Relaxed structures from a DFT study of Al(N(CH3)2)2(MeCp) adsorbed on Al/Sc-terminated Al3Sc(111)

They can include metastable forms and reference structures, such as a clean host or a free molecule. Learned potentials proposed many of the starting structures, and made any amorphous part.

A slab (Al85C10H19N2Sc28), relaxed in rev-vdW-DF2 with the first 56 atoms held:
144
Lattice="15.3199 0 0 -7.66 13.2674 0 0 0 27.5" pbc="T T F"
Sc 0 0 6
Al 7.66 0 6
Al 2.736 0.948 6
Al 10.396 0.948 6
Sc 5.471 1.895 6
Al 13.131 1.895 6
Al 0.547 2.843 6
Al 8.207 2.843 6
Al 3.283 3.791 6
Sc 10.943 3.791 6
Al -1.641 4.738 6
Al 6.019 4.738 6
Sc 1.094 5.686 6
Al 8.754 5.686 6
Al -3.83 6.634 6
Al 3.83 6.634 6
Al -1.094 7.581 6
Sc 6.566 7.581 6
Al 1.641 8.529 6
Al 9.301 8.529 6
Sc -3.283 9.477 6
Al 4.377 9.477 6
Al -0.547 10.424 6
Al 7.113 10.424 6
Al -5.471 11.372 6
Sc 2.189 11.372 6
Al -2.736 12.32 6
Al 4.924 12.32 6
Al 6.019 0.316 8.364
Al 13.678 0.316 8.364
Al 1.094 1.264 8.364
Sc 8.754 1.264 8.364
Al 3.83 2.211 8.364
Al 11.49 2.211 8.364
Sc -1.094 3.159 8.364
Al 6.566 3.159 8.364
Al 1.641 4.107 8.364
Al 9.301 4.107 8.364
Sc 4.377 5.054 8.364
Al 12.037 5.054 8.364
Al -0.547 6.002 8.364
Al 7.113 6.002 8.364
Al 2.189 6.95 8.364
Sc 9.848 6.95 8.364
Al -2.736 7.897 8.364
Al 4.924 7.897 8.364
Sc 0 8.845 8.364
Al 7.66 8.845 8.364
Al -4.924 9.793 8.364
Al 2.736 9.793 8.364
Al -2.189 10.74 8.364
Sc 5.471 10.74 8.364
Al 0.547 11.688 8.364
Al 8.207 11.688 8.364
Sc -4.377 12.636 8.364
Al 3.283 12.636 8.364
Sc 12.041 0.628 10.725
Sc 2.19 2.525 10.724
Sc 7.673 4.439 10.734
Sc -2.181 6.321 10.711
Al -4.37 8.205 10.731
Sc 3.275 8.216 10.706
Sc -1.089 12.011 10.725
Al 4.362 0.613 10.777
Al -0.556 1.607 10.778
Al 7.159 1.58 10.781
Al 9.842 2.521 10.787
Al 4.916 3.498 10.759
Al 12.615 3.465 10.787
Al -0.018 4.395 10.777
Al 2.769 5.362 10.776
Al 10.402 5.39 10.766
Al 5.457 6.317 10.788
Al 0.538 7.296 10.771
Al 8.23 7.262 10.845
Al -1.588 9.164 10.755
Al 6.025 9.155 10.808
Al 1.075 10.095 10.776
Sc 8.775 10.096 10.781
Al 3.873 11.048 10.781
Al -3.83 11.089 10.756
Al 6.55 11.97 10.777
Al -5.984 12.947 10.771
Al 1.636 12.988 10.777
Sc -3.248 9.497 13.015
Sc 0.003 0.004 13.066
Sc 5.471 1.893 13.06
Sc 10.943 3.808 13.122
Al 5.949 4.692 13.133
Sc 1.086 5.685 13.062
Al 11.462 6.678 13.086
Sc 2.181 11.387 13.063
Al 8.208 2.833 13.241
Al -1.625 4.727 13.228
Al 8.751 5.716 13.24
Al 3.78 6.596 13.167
Al -1.072 7.604 13.238
Al 4.337 9.523 13.194
Al 7.043 10.441 13.177
Al -5.388 11.442 13.207
Al 7.678 0.033 13.268
Al 2.745 0.941 13.265
Al 10.382 0.959 13.25
Al 13.148 1.919 13.265
Al 0.528 2.845 13.261
Al 3.283 3.802 13.263
Sc 6.517 7.558 13.305
Al 1.617 8.544 13.259
Al -0.534 10.414 13.262
Al -2.725 12.333 13.259
Al 4.923 12.309 13.274
Al 9.35 8.618 13.557
H 11.238 4.685 15.342
N 9.452 8.533 15.64
Al 8.309 6.955 15.66
N 6.434 7.387 15.671
H 6.021 5.283 15.786
H -4.09 7.338 15.772
H -3.814 9.112 15.759
H 10.175 3.323 15.884
H 4.599 6.332 15.944
H 6.273 9.507 15.911
H 8.064 10.143 15.861
C -4.483 8.301 16.121
C 10.832 4.138 16.235
C 5.668 6.237 16.207
H 4.792 8.601 16.241
H -5.568 10.562 16.194
C 8.99 9.77 16.313
C 5.891 8.58 16.353
H 11.707 3.686 16.724
H 7.977 4.726 16.764
C 8.716 5.49 17.045
C 10.124 5.085 17.146
H -4.454 8.306 17.222
H 5.741 6.182 17.31
H 6.122 8.576 17.437
H 8.831 9.596 17.391
C 10.673 5.726 18.237
C 8.473 6.352 18.216
H 7.507 6.756 18.515
H 11.715 5.651 18.551
C 9.668 6.517 18.884
H 9.824 7.135 19.767

A slab (Al85C10H19N2Sc28), relaxed in rev-vdW-DF2 with the first 56 atoms held:
144
Lattice="15.3199 0 0 -7.66 13.2674 0 0 0 27.5" pbc="T T F"
Sc 0 0 6
Al 7.66 0 6
Al 2.736 0.948 6
Al 10.396 0.948 6
Sc 5.471 1.895 6
Al 13.131 1.895 6
Al 0.547 2.843 6
Al 8.207 2.843 6
Al 3.283 3.791 6
Sc 10.943 3.791 6
Al -1.641 4.738 6
Al 6.019 4.738 6
Sc 1.094 5.686 6
Al 8.754 5.686 6
Al -3.83 6.634 6
Al 3.83 6.634 6
Al -1.094 7.581 6
Sc 6.566 7.581 6
Al 1.641 8.529 6
Al 9.301 8.529 6
Sc -3.283 9.477 6
Al 4.377 9.477 6
Al -0.547 10.424 6
Al 7.113 10.424 6
Al -5.471 11.372 6
Sc 2.189 11.372 6
Al -2.736 12.32 6
Al 4.924 12.32 6
Al 6.019 0.316 8.364
Al 13.678 0.316 8.364
Al 1.094 1.264 8.364
Sc 8.754 1.264 8.364
Al 3.83 2.211 8.364
Al 11.49 2.211 8.364
Sc -1.094 3.159 8.364
Al 6.566 3.159 8.364
Al 1.641 4.107 8.364
Al 9.301 4.107 8.364
Sc 4.377 5.054 8.364
Al 12.037 5.054 8.364
Al -0.547 6.002 8.364
Al 7.113 6.002 8.364
Al 2.189 6.95 8.364
Sc 9.848 6.95 8.364
Al -2.736 7.897 8.364
Al 4.924 7.897 8.364
Sc 0 8.845 8.364
Al 7.66 8.845 8.364
Al -4.924 9.793 8.364
Al 2.736 9.793 8.364
Al -2.189 10.74 8.364
Sc 5.471 10.74 8.364
Al 0.547 11.688 8.364
Al 8.207 11.688 8.364
Sc -4.377 12.636 8.364
Al 3.283 12.636 8.364
Sc 12.037 0.634 10.716
Sc 2.193 2.527 10.713
Sc 7.649 4.42 10.708
Al 0.552 7.289 10.736
Sc 3.283 8.22 10.721
Sc 8.748 10.11 10.72
Sc -1.092 12.012 10.714
Al 4.353 0.602 10.781
Al -0.558 1.615 10.777
Al 7.145 1.574 10.778
Al 9.835 2.525 10.808
Al 4.911 3.501 10.773
Al 12.58 3.464 10.804
Al 0.001 4.392 10.752
Al 2.781 5.369 10.757
Al 10.401 5.374 10.82
Sc -2.167 6.295 10.776
Al 5.442 6.299 10.772
Al 8.238 7.265 10.763
Al -4.387 8.208 10.791
Al -1.639 9.171 10.787
Al 6.001 9.197 10.765
Al 1.062 10.082 10.789
Al -3.831 11.066 10.81
Al 3.859 11.056 10.779
Al 6.543 11.987 10.772
Al -5.984 12.945 10.777
Al 1.63 12.987 10.776
Sc 1.118 5.705 13.02
Sc 6.538 7.602 13.048
Sc 15.313 0.006 13.061
Sc 5.458 1.895 13.066
Al 8.679 5.755 13.127
Al 11.414 6.631 13.15
Al -1.02 7.651 13.072
Sc 2.184 11.379 13.066
Al 10.34 0.927 13.212
Al 13.134 1.919 13.175
Al 8.161 2.792 13.194
Al 0.577 2.855 13.189
Al 9.271 8.498 13.21
Al 7.079 10.442 13.243
Al -5.475 11.414 13.212
Al -2.753 12.331 13.244
Al 7.657 0.006 13.262
Al 2.731 0.935 13.258
Al 3.297 3.821 13.25
Sc 10.883 3.813 13.32
Al 5.987 4.751 13.261
Al 3.829 6.627 13.261
Al 1.641 8.55 13.255
Sc -3.292 9.463 13.25
Al 4.379 9.51 13.265
Al -0.534 10.426 13.262
Al 4.917 12.32 13.267
Al -1.55 4.64 13.507
Al 11.959 5.543 15.522
N -1.507 4.899 15.596
H -0.597 6.835 15.571
N 10.708 4.1 15.714
H -3.484 10.377 15.721
H 0.527 5.473 15.845
H 9.192 5.614 15.808
H 8.731 10.083 15.767
H 13.541 2.801 15.881
H 11.752 2.249 15.962
H 8.59 3.941 15.95
H -1.706 8.454 16.013
C -3.706 9.353 16.048
C -0.49 5.863 16.064
H -0.151 3.393 16.228
C 9.419 4.621 16.224
C -2.772 8.347 16.201
H 10.027 2.195 16.338
C -1.225 3.639 16.315
C 10.935 2.82 16.415
C -4.969 8.921 16.617
C 9.129 9.77 16.75
C -3.429 7.174 16.81
C 10.525 7.645 17.092
H -0.549 6.011 17.159
H 9.436 4.707 17.329
H 8.327 9.234 17.279
H -5.968 10.696 17.305
H -1.474 3.728 17.389
H 11.151 2.969 17.492
H 9.765 7.069 17.617
H -2.882 6.712 17.652

A slab (Al85C10H19N2Sc28), relaxed in rev-vdW-DF2 with the first 56 atoms held:
144
Lattice="15.3199 0 0 -7.66 13.2674 0 0 0 27.5" pbc="T T F"
Sc 0 0 6
Al 7.66 0 6
Al 2.736 0.948 6
Al 10.396 0.948 6
Sc 5.471 1.895 6
Al 13.131 1.895 6
Al 0.547 2.843 6
Al 8.207 2.843 6
Al 3.283 3.791 6
Sc 10.943 3.791 6
Al -1.641 4.738 6
Al 6.019 4.738 6
Sc 1.094 5.686 6
Al 8.754 5.686 6
Al -3.83 6.634 6
Al 3.83 6.634 6
Al -1.094 7.581 6
Sc 6.566 7.581 6
Al 1.641 8.529 6
Al 9.301 8.529 6
Sc -3.283 9.477 6
Al 4.377 9.477 6
Al -0.547 10.424 6
Al 7.113 10.424 6
Al -5.471 11.372 6
Sc 2.189 11.372 6
Al -2.736 12.32 6
Al 4.924 12.32 6
Al 6.019 0.316 8.364
Al 13.678 0.316 8.364
Al 1.094 1.264 8.364
Sc 8.754 1.264 8.364
Al 3.83 2.211 8.364
Al 11.49 2.211 8.364
Sc -1.094 3.159 8.364
Al 6.566 3.159 8.364
Al 1.641 4.107 8.364
Al 9.301 4.107 8.364
Sc 4.377 5.054 8.364
Al 12.037 5.054 8.364
Al -0.547 6.002 8.364
Al 7.113 6.002 8.364
Al 2.189 6.95 8.364
Sc 9.848 6.95 8.364
Al -2.736 7.897 8.364
Al 4.924 7.897 8.364
Sc 0 8.845 8.364
Al 7.66 8.845 8.364
Al -4.924 9.793 8.364
Al 2.736 9.793 8.364
Al -2.189 10.74 8.364
Sc 5.471 10.74 8.364
Al 0.547 11.688 8.364
Al 8.207 11.688 8.364
Sc -4.377 12.636 8.364
Al 3.283 12.636 8.364
Sc 12.046 0.632 10.723
Sc 2.198 2.537 10.723
Al 10.405 5.389 10.746
Sc -2.179 6.311 10.704
Sc 3.273 8.223 10.711
Sc 8.766 10.094 10.743
Sc -1.091 12.014 10.72
Al 4.354 0.609 10.783
Al -0.547 1.607 10.766
Al 7.15 1.577 10.767
Al 9.843 2.502 10.752
Al 4.923 3.517 10.773
Al 12.636 3.46 10.759
Al -0.007 4.402 10.774
Sc 7.682 4.427 10.769
Al 2.784 5.374 10.786
Al 5.476 6.331 10.812
Al 0.533 7.301 10.773
Al 8.221 7.257 10.817
Al -4.367 8.19 10.782
Al -1.623 9.165 10.803
Al 6.006 9.172 10.794
Al 1.063 10.091 10.779
Al -3.822 11.061 10.791
Al 3.87 11.053 10.784
Al 6.55 11.986 10.76
Al -5.979 12.956 10.763
Al 1.638 12.982 10.776
Sc 10.968 3.763 13.027
Sc 0.002 0.026 13.053
Sc 5.474 1.902 13.059
Sc 1.089 5.694 13.061
Al 11.476 6.61 13.118
Al 9.296 8.457 13.136
Al 7.074 10.512 13.137
Sc 2.18 11.374 13.066
Al 8.254 2.734 13.17
Al -1.627 4.714 13.235
Al 5.937 4.768 13.172
Al 3.794 6.635 13.22
Al -1.082 7.599 13.212
Sc -3.309 9.479 13.223
Al 4.358 9.528 13.214
Al -0.543 10.408 13.241
Al -5.469 11.456 13.155
Al -2.751 12.35 13.242
Al 7.666 0.006 13.264
Al 10.401 0.935 13.261
Al 2.748 0.954 13.265
Al 13.151 1.915 13.265
Al 0.536 2.861 13.256
Al 3.287 3.821 13.275
Sc 6.562 7.632 13.313
Al 1.611 8.538 13.258
Al 4.922 12.312 13.269
Al 8.734 5.546 13.463
Al 8.612 7.408 15.528
H 10.339 3.9 15.578
N 8.902 5.47 15.57
H 11.043 5.567 15.65
H -2.858 10.155 15.597
N 6.756 7.872 15.71
H 6.893 4.787 15.813
H 7.456 9.896 15.823
H -5.488 10.519 15.805
C 10.214 4.932 15.984
H 5.566 6.113 15.965
H -1.458 7.208 15.979
C -3.576 9.424 16
H 5.702 9.703 16.02
H 8.135 3.556 16.085
C -4.94 9.631 16.121
C 7.889 4.622 16.238
C 6.679 9.246 16.255
C 5.724 7.094 16.424
H 4.759 7.63 16.372
C -3.211 8.227 16.73
C -1.826 7.695 16.901
C 9.798 8.504 16.858
H 10.274 4.836 17.083
H -1.111 8.5 17.134
H 7.862 4.816 17.326
C -4.364 7.708 17.273
H 6.8 9.246 17.358
H 5.976 6.956 17.495
H 9.029 8.742 17.609
H -1.784 6.95 17.709
H 10.909 6.838 17.926

A slab (Al85C10H19N2Sc28), relaxed in rev-vdW-DF2 with the first 56 atoms held:
144
Lattice="15.3199 0 0 -7.66 13.2674 0 0 0 27.5" pbc="T T F"
Sc 0 0 6
Al 7.66 0 6
Al 2.736 0.948 6
Al 10.396 0.948 6
Sc 5.471 1.895 6
Al 13.131 1.895 6
Al 0.547 2.843 6
Al 8.207 2.843 6
Al 3.283 3.791 6
Sc 10.943 3.791 6
Al -1.641 4.738 6
Al 6.019 4.738 6
Sc 1.094 5.686 6
Al 8.754 5.686 6
Al -3.83 6.634 6
Al 3.83 6.634 6
Al -1.094 7.581 6
Sc 6.566 7.581 6
Al 1.641 8.529 6
Al 9.301 8.529 6
Sc -3.283 9.477 6
Al 4.377 9.477 6
Al -0.547 10.424 6
Al 7.113 10.424 6
Al -5.471 11.372 6
Sc 2.189 11.372 6
Al -2.736 12.32 6
Al 4.924 12.32 6
Al 6.019 0.316 8.364
Al 13.678 0.316 8.364
Al 1.094 1.264 8.364
Sc 8.754 1.264 8.364
Al 3.83 2.211 8.364
Al 11.49 2.211 8.364
Sc -1.094 3.159 8.364
Al 6.566 3.159 8.364
Al 1.641 4.107 8.364
Al 9.301 4.107 8.364
Sc 4.377 5.054 8.364
Al 12.037 5.054 8.364
Al -0.547 6.002 8.364
Al 7.113 6.002 8.364
Al 2.189 6.95 8.364
Sc 9.848 6.95 8.364
Al -2.736 7.897 8.364
Al 4.924 7.897 8.364
Sc 0 8.845 8.364
Al 7.66 8.845 8.364
Al -4.924 9.793 8.364
Al 2.736 9.793 8.364
Al -2.189 10.74 8.364
Sc 5.471 10.74 8.364
Al 0.547 11.688 8.364
Al 8.207 11.688 8.364
Sc -4.377 12.636 8.364
Al 3.283 12.636 8.364
Sc 12.047 0.625 10.703
Sc 2.177 2.534 10.708
Sc 7.662 4.414 10.721
Sc -2.184 6.327 10.717
Sc 3.291 8.215 10.722
Sc 8.766 10.114 10.723
Al 1.653 12.964 10.732
Al 4.384 0.644 10.816
Al -0.564 1.615 10.78
Al 7.131 1.579 10.829
Al 9.857 2.516 10.787
Al 4.908 3.484 10.788
Al 12.601 3.477 10.817
Al -0.031 4.405 10.778
Al 2.774 5.366 10.782
Al 10.398 5.374 10.806
Al 5.455 6.305 10.755
Al 0.545 7.294 10.775
Al 8.252 7.261 10.773
Al -4.396 8.19 10.778
Al -1.602 9.161 10.77
Al 6.021 9.187 10.767
Al 1.085 10.082 10.752
Al 3.887 11.039 10.754
Al -3.829 11.098 10.774
Sc -1.069 12.014 10.776
Al 6.562 11.982 10.775
Al -5.97 12.953 10.787
Sc 2.219 11.339 13.01
Sc -0.002 0.003 13.066
Al 10.364 0.909 13.079
Al 8.197 2.829 13.146
Al 5.974 4.827 13.118
Sc 1.086 5.687 13.065
Sc 6.57 7.6 13.054
Sc -3.279 9.48 13.06
Al 2.702 0.947 13.217
Al 13.144 1.896 13.245
Al 3.26 3.841 13.201
Al -1.632 4.722 13.239
Al 8.744 5.718 13.225
Al 11.473 6.656 13.221
Al 9.313 8.517 13.249
Al -0.495 10.325 13.194
Al -2.806 12.347 13.179
Al 4.941 12.295 13.236
Sc 5.463 1.952 13.31
Al 0.518 2.849 13.255
Sc 10.923 3.784 13.256
Al 3.828 6.625 13.267
Al -1.086 7.588 13.262
Al 1.647 8.515 13.257
Al 4.401 9.493 13.264
Al 7.104 10.436 13.254
Al -5.464 11.396 13.276
Al 0.012 13.138 13.507
Al 7.5 1.83 15.53
H 9.933 0.03 15.649
N 0.139 13.153 15.597
N 5.634 2.232 15.711
H 11.645 4.319 15.734
H 6.237 4.288 15.806
H -1.838 12.375 15.8
H 9.871 6.881 15.865
H 1.621 11.652 15.887
H 4.508 0.43 15.973
H 10.852 1.817 15.99
H 4.483 4.013 15.965
C 10.648 4 16.067
C 1.459 12.727 16.111
C 10.238 2.689 16.206
C 5.478 3.611 16.228
H -0.544 11.23 16.181
C -0.852 12.287 16.271
C 4.624 1.421 16.422
H 3.641 1.92 16.352
C 9.653 4.878 16.66
C 8.897 2.671 16.82
C 9.796 6.355 16.832
C 8.634 4.088 17.129
H 1.518 12.844 17.209
H 5.574 3.632 17.332
H -0.938 12.532 17.346
H 10.713 6.596 17.394
H 8.939 6.774 17.378
H 4.867 1.304 17.498
H 8.771 1.955 17.653
H 7.763 4.454 17.67
